Relaxed structures: I41/amd Mg2NF(101) on Pnma BaCO3(001)

3 cells of Mg2NF(101) on 2 of BaCO3(001), with [13-1] along [1-10]; the film is strained by +0.6% and −1.6% in the plane and +0.2% along its normal. The learned potential PET-MAD placed the film on the substrate, for up to three pairs of terminations. DFT then relaxed up to 6 Å on each side of the interface, with the rest of the substrate held and the rest of the film rigid, and the same atoms of each slab alone.

The interface (20 Ba, 20 C, 30 F, 60 Mg, 30 N and 60 O atoms), relaxed in r2SCAN+rVV10:
220
Lattice="5.3228 6.2714 0 -5.3228 6.2714 0 0 0 53.76" pbc="T T F"
O -1.334 7.044 6.623
O 3.989 7.044 6.623
Ba 1.331 1.686 6.722
Ba 1.331 7.957 6.722
O -2.456 3.624 7.489
O -0.21 3.614 7.494
O 2.867 3.624 7.489
O -0.21 9.886 7.494
C -1.331 6.866 7.885
C 3.991 6.865 7.885
C -1.334 3.666 8.112
C -1.334 9.937 8.112
O -0.215 0.532 8.544
O -0.215 6.804 8.544
O -2.444 6.813 8.55
O 2.879 6.813 8.55
O -1.335 3.779 9.408
O -1.335 10.05 9.408
Ba -3.993 4.746 9.523
Ba 1.329 4.746 9.523
Ba -1.33 7.824 10.99
Ba 3.993 7.824 10.99
O 1.33 2.549 11.144
O 1.33 8.821 11.144
O -2.871 5.743 11.889
O 0.21 5.743 11.889
O 2.452 5.743 11.889
O 0.21 12.015 11.889
C 1.331 2.607 12.431
C 1.331 8.878 12.431
C -3.992 5.742 12.538
C 1.331 5.742 12.538
O 0.21 2.607 13.08
O -2.871 8.879 13.08
O 0.21 8.879 13.08
O 2.452 8.879 13.08
O -3.992 5.693 13.831
O 1.331 5.693 13.831
Ba -1.331 4.678 13.966
Ba -1.331 10.949 13.966
Ba 1.331 1.593 15.462
Ba 1.331 7.865 15.462
O -1.331 6.849 15.597
O 3.992 6.849 15.597
O -2.452 3.664 16.349
O -0.21 3.664 16.349
O 2.871 3.664 16.349
O -0.21 9.935 16.349
C -1.331 6.8 16.891
C 3.992 6.8 16.891
C -1.331 3.665 16.997
C -1.331 9.936 16.997
O -0.21 0.528 17.539
O -2.452 6.8 17.539
O -0.21 6.8 17.539
O 2.871 6.8 17.539
O -1.331 3.714 18.29
O -1.331 9.985 18.29
Ba -3.992 4.729 18.425
Ba 1.331 4.729 18.425
Ba -1.331 7.814 19.921
Ba 3.992 7.814 19.921
O 1.331 2.558 20.056
O 1.331 8.829 20.056
O -2.871 5.743 20.808
O 0.21 5.743 20.808
O 2.452 5.743 20.808
O 0.21 12.015 20.808
C 1.331 2.607 21.35
C 1.331 8.878 21.35
C -3.992 5.742 21.456
C 1.331 5.742 21.456
O 0.21 2.607 21.998
O -2.871 8.879 21.998
O 0.21 8.879 21.998
O 2.452 8.879 21.998
O -3.998 5.686 22.743
O 1.337 5.693 22.744
Ba -1.325 4.706 22.887
Ba -1.332 10.955 22.89
O -1.326 6.993 24.322
Ba 1.292 1.562 24.397
Ba 1.361 7.878 24.38
O 3.92 6.775 24.868
O 2.913 3.571 25.15
O -0.183 9.93 25.228
O -0.205 3.645 25.324
O -2.429 3.674 25.306
C -1.322 6.75 25.61
C -1.313 9.695 25.813
C -1.318 3.825 25.943
C 3.976 6.926 26.148
O -2.445 6.632 26.212
O -0.19 6.658 26.205
O -0.211 0.644 26.764
O 2.909 7.08 26.856
O -1.352 9.384 27.046
Ba 1.515 4.836 27.115
O -1.327 4.203 27.169
Ba 1.273 11.019 27.197
F 3.943 4.962 28.798
Mg 4.311 6.965 28.926
F -1.114 6.901 29.043
Mg -1.054 8.967 28.985
Mg -1.063 4.799 29.086
F -1.023 2.692 29.185
N 0.842 4.833 29.736
N 0.807 9.114 29.811
N -4.507 6.839 29.886
Mg 1.04 6.977 29.947
Mg 1.029 2.684 29.99
Mg 1.091 11.117 30.263
Mg 2.753 4.853 30.519
Mg -2.549 6.925 30.548
Mg 2.76 9.001 30.561
N 3.021 6.935 30.743
N -2.276 9.022 30.718
N -2.226 4.823 30.802
Mg -0.382 0.664 31.616
Mg -0.361 9.013 31.622
Mg -0.251 4.837 31.654
F 0.078 2.756 31.808
F 0.022 6.931 31.758
F -0.093 11.095 31.829
F 2.131 4.832 32.647
F -3.003 6.928 32.742
F 2.249 9.025 32.718
Mg 2.523 6.93 32.825
Mg -2.799 9.017 32.822
Mg -2.723 4.838 32.87
N -0.815 4.837 33.687
N 4.484 6.928 33.67
N -0.839 9.02 33.669
Mg -0.511 2.744 33.829
Mg -0.525 6.933 33.822
Mg -0.512 11.109 33.836
Mg 1.109 4.839 34.507
Mg -4.213 6.929 34.507
Mg 1.109 9.02 34.507
N 1.43 2.748 34.647
N -3.893 4.838 34.647
N 1.43 6.929 34.647
Mg -1.945 4.838 35.464
Mg 3.378 6.928 35.464
Mg -1.945 9.019 35.464
F -1.631 2.747 35.602
F 3.692 4.838 35.602
F -1.63 6.928 35.602
F 0.652 4.838 36.566
F -4.671 6.929 36.566
F 0.652 9.019 36.566
Mg 0.971 2.749 36.706
Mg 0.971 6.93 36.706
Mg 0.971 11.11 36.706
N -2.403 4.838 37.522
N 2.92 6.928 37.522
N -2.403 9.019 37.522
Mg -2.082 2.748 37.663
Mg 3.24 4.838 37.663
Mg -2.082 6.929 37.663
Mg -0.462 0.658 38.352
Mg -0.462 4.839 38.352
Mg -0.462 9.02 38.352
N -0.142 2.748 38.491
N -0.142 6.929 38.491
N -0.142 11.109 38.491
Mg 1.806 2.748 39.308
Mg -3.516 4.838 39.308
Mg 1.806 6.928 39.308
F 2.121 4.838 39.446
F -3.202 6.928 39.446
F 2.121 9.018 39.446
F -0.92 4.838 40.41
F 4.403 6.929 40.41
F -0.92 9.019 40.41
Mg -0.6 2.749 40.55
Mg -0.6 6.93 40.55
Mg -0.6 11.11 40.55
N 1.348 2.748 41.367
N -3.974 4.838 41.367
N 1.348 6.928 41.367
Mg 1.669 4.838 41.507
Mg -3.654 6.929 41.507
Mg 1.669 9.019 41.507
Mg -2.03 4.838 42.184
Mg 3.292 6.929 42.184
Mg -2.03 9.019 42.184
N -1.714 2.747 42.322
N 3.608 4.838 42.322
N -1.714 6.928 42.322
Mg 0.228 2.747 43.178
Mg 0.227 6.927 43.178
Mg 0.228 11.108 43.178
F 0.502 0.657 43.291
F 0.502 4.838 43.291
F 0.502 9.019 43.291
F -2.593 4.837 44.194
F 2.729 6.927 44.194
F -2.594 9.018 44.194
Mg -2.25 2.748 44.337
Mg 3.073 4.838 44.337
Mg -2.25 6.928 44.337
N -0.305 2.746 45.259
N -0.305 6.927 45.259
N -0.305 11.108 45.259
Mg 0.019 0.656 45.473
Mg 0.019 4.837 45.473
Mg 0.019 9.018 45.473
Mg 1.697 2.746 46.043
Mg -3.626 4.837 46.043
Mg 1.697 6.927 46.043
N 1.953 4.836 46.119
N -3.37 6.927 46.119
N 1.953 9.017 46.119
Mg -1.556 2.745 46.89
Mg 3.767 4.835 46.89
Mg -1.556 6.926 46.89
F -1.367 4.837 47.154
F 3.956 6.927 47.154
F -1.367 9.018 47.154

The strained slab of I41/amd Mg2NF(101) alone (30 F, 60 Mg and 30 N atoms), relaxed in r2SCAN+rVV10:
120
Lattice="5.3228 6.2714 0 -5.3228 6.2714 0 0 0 32" pbc="T T F"
F -1.227 2.757 6.821
F 4.094 4.847 6.819
F -1.229 6.938 6.819
Mg -1.018 4.848 7.112
Mg 4.305 6.935 7.112
Mg -1.018 9.028 7.112
N 0.805 4.847 7.87
N -4.517 6.937 7.87
N 0.806 9.028 7.87
Mg 1.066 2.756 7.958
Mg 1.068 6.937 7.96
Mg 1.068 11.118 7.96
Mg 2.743 4.846 8.524
Mg -2.58 6.938 8.523
Mg 2.744 9.028 8.523
N -2.26 4.847 8.744
N 3.063 6.937 8.744
N -2.26 9.028 8.744
Mg -0.305 0.666 9.665
Mg -0.305 4.847 9.665
Mg -0.305 9.027 9.665
F 0.027 2.756 9.795
F 0.031 6.937 9.796
F 0.029 11.118 9.796
F 2.228 4.847 10.692
F -3.094 6.937 10.693
F 2.229 9.028 10.693
Mg -2.793 4.847 10.825
Mg 2.529 6.937 10.825
Mg -2.793 9.028 10.825
N -0.849 4.847 11.675
N 4.474 6.937 11.675
N -0.849 9.027 11.675
Mg -0.531 2.756 11.823
Mg -0.531 6.937 11.823
Mg -0.531 11.118 11.823
Mg 1.093 4.847 12.501
Mg -4.23 6.938 12.501
Mg 1.093 9.028 12.501
N 1.413 2.756 12.641
N -3.909 4.847 12.641
N 1.413 6.937 12.641
Mg -1.962 4.846 13.458
Mg 3.361 6.937 13.458
Mg -1.962 9.027 13.458
F -1.647 2.756 13.596
F 3.675 4.846 13.596
F -1.647 6.936 13.596
F 0.635 4.846 14.56
F -4.688 6.937 14.56
F 0.635 9.027 14.56
Mg 0.955 2.757 14.7
Mg 0.955 6.938 14.7
Mg 0.955 11.119 14.7
N -2.42 4.846 15.517
N 2.903 6.937 15.517
N -2.42 9.027 15.517
Mg -2.099 2.756 15.657
Mg 3.224 4.847 15.657
Mg -2.099 6.937 15.657
Mg -0.479 0.666 16.346
Mg -0.479 4.847 16.346
Mg -0.479 9.028 16.346
N -0.158 2.756 16.486
N -0.158 6.937 16.486
N -0.158 11.118 16.486
Mg 1.789 2.756 17.303
Mg -3.533 4.846 17.303
Mg 1.789 6.937 17.303
F 2.104 4.846 17.441
F -3.219 6.936 17.441
F 2.104 9.027 17.441
F -0.936 4.846 18.405
F 4.386 6.937 18.405
F -0.936 9.027 18.405
Mg -0.617 2.757 18.545
Mg -0.617 6.938 18.545
Mg -0.617 11.119 18.545
N 1.331 2.756 19.361
N -3.991 4.846 19.361
N 1.331 6.937 19.361
Mg 1.652 4.847 19.502
Mg -3.671 6.937 19.502
Mg 1.652 9.028 19.502
Mg -2.047 4.847 20.179
Mg 3.276 6.937 20.179
Mg -2.047 9.028 20.179
N -1.731 2.756 20.317
N 3.592 4.846 20.317
N -1.731 6.937 20.317
Mg 0.211 2.755 21.172
Mg 0.211 6.936 21.172
Mg 0.211 11.117 21.172
F 0.486 0.666 21.285
F 0.486 4.847 21.285
F 0.486 9.027 21.285
F -2.61 4.845 22.189
F 2.712 6.936 22.189
F -2.61 9.026 22.189
Mg -2.267 2.756 22.331
Mg 3.056 4.846 22.331
Mg -2.267 6.937 22.331
N -0.322 2.754 23.253
N -0.322 6.935 23.253
N -0.322 11.116 23.253
Mg 0.002 0.664 23.468
Mg 0.002 4.845 23.468
Mg 0.002 9.026 23.468
Mg 1.68 2.755 24.038
Mg -3.642 4.845 24.038
Mg 1.68 6.936 24.038
N 1.936 4.845 24.114
N -3.387 6.935 24.114
N 1.936 9.025 24.114
Mg -1.573 2.753 24.884
Mg 3.75 4.844 24.884
Mg -1.573 6.934 24.884
F -1.384 4.845 25.148
F 3.939 6.936 25.148
F -1.384 9.026 25.148
